Relaxed point defects in Be3BN3 (P63/mmc)

Each is one defect in a periodic cell, named by the atoms that it adds and removes. Nearby atoms may have rearranged, and its site needn't be the most stable one. Unless it was free, the lattice is the bulk crystal's, which may come from another functional.

One B vacancy (B17Be54N54, net moment 1 μB), relaxed in r2SCAN:
125
Lattice="-8.7929 0 0 4.3965 -7.6149 0 0 0 14.4026" pbc="T T T"
B -2.938 -5.088 0
B 0 -5.077 0.003
B 2.938 -5.088 0
B -1.459 -2.527 0
B 1.459 -2.527 0
B -5.875 0 0
B -2.917 0 0
N 0 0 0.747
N -1.459 -7.609 1.329
N 1.459 -7.609 1.329
N -2.922 -5.074 1.329
N 0 -5.077 1.331
N 2.922 -5.074 1.329
N -4.396 -2.538 1.325
N -1.463 -2.547 1.329
N 1.463 -2.547 1.329
Be -4.396 -5.968 1.785
Be -7.366 -0.824 1.785
Be -1.427 -0.824 1.785
Be -1.454 -5.916 1.918
Be 1.454 -5.916 1.918
Be -5.85 -3.378 1.919
Be -2.942 -3.378 1.919
Be 0 -3.398 1.918
Be -4.396 -0.859 1.919
N -4.396 -5.948 3.527
Be -2.936 -5.085 3.522
Be 2.936 -5.085 3.522
Be -1.461 -2.53 3.522
Be 1.461 -2.53 3.522
N -7.349 -0.834 3.527
N -1.444 -0.834 3.527
Be -5.872 0 3.522
Be -2.921 0 3.522
N -1.466 -5.923 3.588
N 1.466 -5.923 3.588
Be 0 -5.077 3.616
N -5.862 -3.384 3.587
N -2.931 -3.384 3.587
N 0 -3.384 3.588
Be -4.396 -2.538 3.619
N -4.396 -0.846 3.587
Be 0 0 3.654
Be -4.396 -5.911 5.253
Be -1.477 -5.929 5.268
Be 1.477 -5.929 5.268
Be -5.873 -3.391 5.267
Be -2.92 -3.391 5.267
Be 0 -3.372 5.268
Be -7.317 -0.852 5.253
Be -1.476 -0.852 5.253
Be -4.396 -0.834 5.267
N -5.854 -5.081 5.868
N -2.939 -5.081 5.868
N 0 -5.077 5.87
N -7.327 -2.529 5.868
N -4.396 -2.538 5.865
N -1.466 -2.529 5.868
N -5.87 -0.005 5.868
N -2.923 -0.005 5.868
N 0 0 5.862
B -2.935 -5.083 7.201
B 0 -5.077 7.204
B 2.935 -5.083 7.201
B -4.396 -2.538 7.199
B -1.462 -2.531 7.201
B 1.462 -2.531 7.201
B -5.87 0 7.201
B -2.923 0 7.201
B 0 0 7.201
N -1.473 -7.61 8.534
N 1.473 -7.61 8.534
N -2.931 -5.086 8.534
N 0 -5.077 8.538
N 2.931 -5.086 8.534
N -4.396 -2.538 8.533
N -1.458 -2.534 8.534
N 1.458 -2.534 8.534
N 0 0 8.541
Be -2.921 -6.763 9.15
Be 0 -6.781 9.135
Be 2.921 -6.763 9.15
Be -4.396 -4.243 9.135
Be -1.476 -4.224 9.135
Be 1.476 -4.224 9.135
Be -5.873 -1.686 9.135
Be -2.92 -1.686 9.135
Be 0 -1.704 9.15
Be 0 0 10.748
N 0 -6.769 10.816
Be 0 -5.077 10.784
N -4.396 -4.231 10.815
N -1.466 -4.23 10.816
N 1.466 -4.23 10.816
Be -4.396 -2.538 10.786
N -5.863 -1.692 10.815
N -2.93 -1.692 10.815
N -2.953 -6.781 10.876
N 2.953 -6.781 10.876
Be -2.936 -5.085 10.88
Be 2.936 -5.085 10.88
Be -1.461 -2.53 10.88
Be 1.461 -2.53 10.88
N 0 -1.667 10.876
Be -5.872 0 10.88
Be -2.921 0 10.88
Be 0 -6.756 12.484
Be -4.396 -4.217 12.485
Be -1.454 -4.237 12.484
Be 1.454 -4.237 12.484
Be -5.85 -1.699 12.485
Be -2.943 -1.699 12.485
Be -2.97 -6.791 12.617
Be 2.97 -6.791 12.617
Be 0 -1.647 12.617
N -5.86 -5.068 13.074
N -2.933 -5.068 13.074
N 0 -5.077 13.078
N -7.319 -2.541 13.074
N -4.396 -2.538 13.072
N -1.474 -2.541 13.074
N -5.856 -0.006 13.074
N -2.937 -0.006 13.074
N 0 0 13.656
B -4.396 -2.538 14.4
